Relaxed crystal structures

TlMnP3O9 (Pnma), relaxed in r2SCAN:
{"group": "Pnma", "cell": {"a": 9.469, "b": 7.349, "c": 12.206}, "sites": [["Tl", "4c", 0.0897, 0.25, 0.0777], ["Mn", "4c", 0.4863, 0.25, 0.7175], ["P", "4c", 0.2052, 0.25, 0.5451], ["P", "8d", 0.2463, 0.0468, 0.3493], ["O", "4c", 0.1033, 0.25, 0.636], ["O", "4c", 0.2888, 0.25, 0.3114], ["O", "4c", 0.361, 0.25, 0.5661], ["O", "8d", 0.1179, 0.0512, 0.8695], ["O", "8d", 0.1423, 0.5275, 0.2705], ["O", "8d", 0.1689, 0.0816, 0.4646]]}

AlPO4 (Fddd), relaxed in r2SCAN:
{"group": "Fddd", "origin": 1, "cell": {"a": 14.034, "b": 13.828, "c": 10.308}, "sites": [["Al", "16e", 0.1576, 0, 0], ["P", "16f", 0, 0.1634, 0], ["O", "32h", 0.0864, 0.1002, -0.031], ["O", "32h", 0.2292, 0.0223, 0.1335]]}

MnRe2O8 (P-3m1), relaxed in r2SCAN:
{"group": "P-3m1", "cell": {"a": 5.815, "c": 6.318}, "sites": [["Mn", "1a", 0, 0, 0], ["Re", "2d", "1/3", "2/3", 0.2834], ["O", "2d", "1/3", "2/3", 0.5538], ["O", "6i", 0.1711, 0.8289, 0.1917]]}

AlPO4 (P-3), relaxed in r2SCAN:
{"group": "P-3", "cell": {"a": 12.516, "c": 8.737}, "sites": [["Al", "2d", "1/3", "2/3", 0.1846], ["Al", "6g", 0.3247, 0.8604, 0.6027], ["P", "2d", "1/3", "2/3", 0.8151], ["P", "6g", 0.5392, 0.8602, 0.3914], ["O", "2d", "1/3", "2/3", 0.9882], ["O", "6g", 0.4401, 0.8628, 0.4906], ["O", "6g", 0.3666, 0.0093, 0.6594], ["O", "6g", 0.3041, 0.7652, 0.7586], ["O", "6g", 0.4783, 0.7804, 0.2503], ["O", "6g", 0.1932, 0.7976, 0.4864]]}

AlPO4 (C222), relaxed in r2SCAN:
{"group": "C222", "cell": {"a": 14.172, "b": 23.758, "c": 9.626}, "sites": [["Al", "8l", 0.394, 0.2739, 0.1662], ["Al", "8l", 0.2883, 0.1622, 0.8309], ["Al", "8l", 0.3921, 0.0665, 0.3384], ["P", "8l", 0.395, 0.2745, 0.8283], ["P", "8l", 0.2886, 0.1607, 0.1686], ["P", "8l", 0.3898, 0.0668, 0.6633], ["O", "8l", 0.3971, 0.2743, 0.9866], ["O", "8l", 0.5068, 0.2874, 0.229], ["O", "8l", 0.357, 0.2068, 0.2163], ["O", "8l", 0.3117, 0.3245, 0.2155], ["O", "8l", 0.3639, 0.2163, 0.7781], ["O", "8l", 0.3262, 0.3198, 0.7789], ["O", "8l", 0.2921, 0.1551, 0.0106], ["O", "8l", 0.3167, 0.1051, 0.2344], ["O", "8l", 0.3216, 0.0999, 0.7534], ["O", "8l", 0.509, 0.0778, 0.2879], ["O", "8l", 0.3659, 0.9955, 0.322], ["O", "8l", 0.379, 0.0853, 0.512]]}

AlPO4 (C222), relaxed in HSE06:
{"group": "C222", "cell": {"a": 14.171, "b": 23.829, "c": 9.652}, "sites": [["Al", "8l", 0.3942, 0.2741, 0.1656], ["Al", "8l", 0.2885, 0.1622, 0.8317], ["Al", "8l", 0.3913, 0.0661, 0.3381], ["P", "8l", 0.3949, 0.2747, 0.8292], ["P", "8l", 0.2889, 0.1608, 0.1679], ["P", "8l", 0.3892, 0.0663, 0.6638], ["O", "8l", 0.3976, 0.2749, 0.9867], ["O", "8l", 0.5071, 0.2873, 0.2286], ["O", "8l", 0.3566, 0.2073, 0.2141], ["O", "8l", 0.3115, 0.3245, 0.2142], ["O", "8l", 0.3633, 0.2167, 0.7804], ["O", "8l", 0.3261, 0.3198, 0.7801], ["O", "8l", 0.2925, 0.1544, 0.0109], ["O", "8l", 0.3175, 0.1059, 0.2353], ["O", "8l", 0.3226, 0.1006, 0.7531], ["O", "8l", 0.5089, 0.0781, 0.2934], ["O", "8l", 0.3661, 0.9955, 0.3144], ["O", "8l", 0.3751, 0.0823, 0.5121]]}

AlPO4 (I23), relaxed in r2SCAN:
{"group": "I23", "cell": {"a": 15.077}, "sites": [["Al", "24f", 0.2534, 0.1079, 0.4021], ["P", "24f", 0.1098, 0.2585, 0.4025], ["O", "24f", 0.1729, 0.1848, 0.3741], ["O", "24f", 0.1577, 0.1507, 0.6291], ["O", "24f", 0.0153, 0.2259, 0.3854], ["O", "24f", 0.2188, 0.0004, 0.3774]]}

MnAl5(PO4)6 (F222), relaxed in r2SCAN:
{"group": "F222", "cell": {"a": 21.93, "b": 21.655, "c": 14.506}, "sites": [["Mn", "8i", 0.25, 0.1425, 0.25], ["Al", "8j", 0.8474, 0.25, 0.25], ["Al", "16k", 0.1701, 0.9226, 0.4], ["Al", "16k", 0.0677, 0.8249, 0.6096], ["P", "16k", 0.1605, 0.0682, 0.3894], ["P", "16k", 0.9276, 0.8192, 0.6084], ["P", "8i", 0.25, 0.8553, 0.25], ["P", "8j", 0.1488, 0.25, 0.25], ["O", "16k", 0.0999, 0.1021, 0.3753], ["O", "16k", 0.8951, 0.8804, 0.6259], ["O", "16k", 0.197, 0.814, 0.2193], ["O", "16k", 0.1886, 0.8037, 0.783], ["O", "16k", 0.3119, 0.0865, 0.0169], ["O", "16k", 0.9291, 0.6954, 0.9943], ["O", "16k", 0.1487, -0.001, 0.3852], ["O", "16k", 0.9924, 0.8241, 0.6461], ["O", "16k", 0.27, 0.8962, 0.1694], ["O", "16k", 0.1093, 0.7304, 0.8309], ["O", "16k", 0.2944, 0.0836, 0.1869], ["O", "16k", 0.8935, 0.7331, 0.8436]]}

FePO4 (C222), relaxed in r2SCAN:
{"group": "C222", "cell": {"a": 14.74, "b": 24.571, "c": 9.968}, "sites": [["Fe", "8l", 0.3936, 0.2734, 0.1649], ["Fe", "8l", 0.2888, 0.1621, 0.8298], ["Fe", "8l", 0.3934, 0.067, 0.3387], ["P", "8l", 0.3949, 0.2745, 0.8263], ["P", "8l", 0.2892, 0.1602, 0.168], ["P", "8l", 0.3904, 0.0671, 0.6615], ["O", "8l", 0.3959, 0.2737, 0.9803], ["O", "8l", 0.5103, 0.288, 0.2272], ["O", "8l", 0.3567, 0.2039, 0.2157], ["O", "8l", 0.307, 0.3249, 0.2143], ["O", "8l", 0.366, 0.218, 0.7762], ["O", "8l", 0.3285, 0.3181, 0.7771], ["O", "8l", 0.2924, 0.156, 0.0147], ["O", "8l", 0.3146, 0.1053, 0.2289], ["O", "8l", 0.3221, 0.0975, 0.7489], ["O", "8l", 0.5133, 0.0761, 0.2837], ["O", "8l", 0.3662, 0.9935, 0.3344], ["O", "8l", 0.3848, 0.0886, 0.5171]]}

FePO4 (P2), relaxed in r2SCAN:
{"group": "P2", "cell": {"a": 18.129, "b": 5.311, "c": 18.487, "beta": 90.34}, "sites": [["Fe", "2e", 0.0847, 0, 0.4105], ["Fe", "2e", 0.1823, 0.4911, 0.5866], ["Fe", "2e", 0.343, 0.506, 0.3389], ["Fe", "2e", 0.409, 0.9819, 0.0831], ["Fe", "2e", 0.4113, 0.0026, 0.5848], ["Fe", "2e", 0.4115, 0.4726, 0.8212], ["P", "2e", 0.0866, 0.0066, 0.59], ["P", "2e", 0.1804, 0.4877, 0.4075], ["P", "2e", 0.3459, 0.5069, 0.6583], ["P", "2e", 0.4062, 0.4688, 0.1773], ["P", "2e", 0.4082, 0.9891, 0.9152], ["P", "2e", 0.4085, 0.0054, 0.4133], ["O", "2e", 0.0112, 0.0484, 0.6251], ["O", "2e", 0.0802, 0.059, 0.5085], ["O", "2e", 0.1106, 0.7338, 0.6027], ["O", "2e", 0.1159, 0.6715, 0.3972], ["O", "2e", 0.144, 0.1881, 0.6219], ["O", "2e", 0.1562, 0.2278, 0.3799], ["O", "2e", 0.2027, 0.4745, 0.4879], ["O", "2e", 0.2459, 0.5778, 0.3627], ["O", "2e", 0.2664, 0.5769, 0.6386], ["O", "2e", 0.3581, 0.5567, 0.739], ["O", "2e", 0.3596, 0.2272, 0.6423], ["O", "2e", 0.36, 0.5596, 0.2411], ["O", "2e", 0.3645, 0.1716, 0.3608], ["O", "2e", 0.3723, 0.0287, 0.9892], ["O", "2e", 0.3753, 0.1702, 0.859], ["O", "2e", 0.3777, 0.0395, 0.4899], ["O", "2e", 0.3777, 0.2097, 0.1532], ["O", "2e", 0.3962, 0.7161, 0.8915], ["O", "2e", 0.3968, 0.6529, 0.1139], ["O", "2e", 0.3993, 0.6694, 0.6139], ["O", "2e", 0.4027, 0.7285, 0.3907], ["O", "2e", 0.4879, 0.453, 0.2], ["O", "2e", 0.4898, 0.0854, 0.412], ["O", "2e", 0.4912, 0.0446, 0.9215]]}

GaPO4 (Cmm2), relaxed in r2SCAN:
{"group": "Cmm2", "cell": {"a": 25.171, "b": 24.963, "c": 5.059}, "sites": [["Ga", "4d", 0.0871, 0, 0.003], ["Ga", "4e", 0, 0.1621, 0.5074], ["Ga", "8f", 0.2025, 0.1163, 0.4597], ["Ga", "8f", 0.1636, 0.2533, 0.9791], ["P", "4d", 0.1577, 0, 0.5051], ["P", "4e", 0, 0.0911, 0.0079], ["P", "8f", 0.1135, 0.2069, 0.4621], ["P", "8f", 0.253, 0.1616, 0.9846], ["O", "4d", 0.1467, 0, 0.2064], ["O", "4d", 0.1042, 0, 0.6531], ["O", "4e", 0, 0.1446, 0.1567], ["O", "4e", 0, 0.1016, 0.7093], ["O", "8f", 0.0501, 0.06, 0.0856], ["O", "8f", 0.1902, 0.0493, 0.5827], ["O", "8f", 0.0582, 0.2024, 0.5841], ["O", "8f", 0.1381, 0.1506, 0.4428], ["O", "8f", 0.2468, 0.1501, 0.6897], ["O", "8f", 0.2399, 0.1117, 0.1499], ["O", "8f", 0.148, 0.2442, 0.632], ["O", "8f", 0.1083, 0.2331, 0.188], ["O", "8f", 0.2152, 0.2059, 0.0768], ["O", "8f", 0.3107, 0.1794, 0.0333]]}

FePO4 (C222), relaxed in r2SCAN:
{"group": "C222", "cell": {"a": 25.967, "b": 25.601, "c": 5.338}, "sites": [["Fe", "4e", 0.0854, 0, 0], ["Fe", "4h", 0, 0.1604, 0.5], ["Fe", "8l", 0.2033, 0.1149, 0.5113], ["Fe", "8l", 0.1628, 0.2537, 1.0176], ["P", "4f", 0.1557, 0, 0.5], ["P", "4g", 0, 0.0896, 0], ["P", "8l", 0.1139, 0.208, 0.5077], ["P", "8l", 0.2524, 0.1606, 0.0241], ["O", "8l", 0.0442, 0.0556, 0.9002], ["O", "8l", 0.1223, 0.0197, 0.2819], ["O", "8l", 0.02, 0.1231, 0.2168], ["O", "8l", 0.189, 0.0456, 0.5909], ["O", "8l", 0.0584, 0.1978, 0.5917], ["O", "8l", 0.1441, 0.1563, 0.5002], ["O", "8l", 0.2475, 0.1406, 0.7551], ["O", "8l", 0.2398, 0.1168, 0.2101], ["O", "8l", 0.1393, 0.246, 0.6922], ["O", "8l", 0.1127, 0.2337, 0.248], ["O", "8l", 0.2144, 0.2056, 0.0684], ["O", "8l", 0.3075, 0.1804, 0.0655]]}
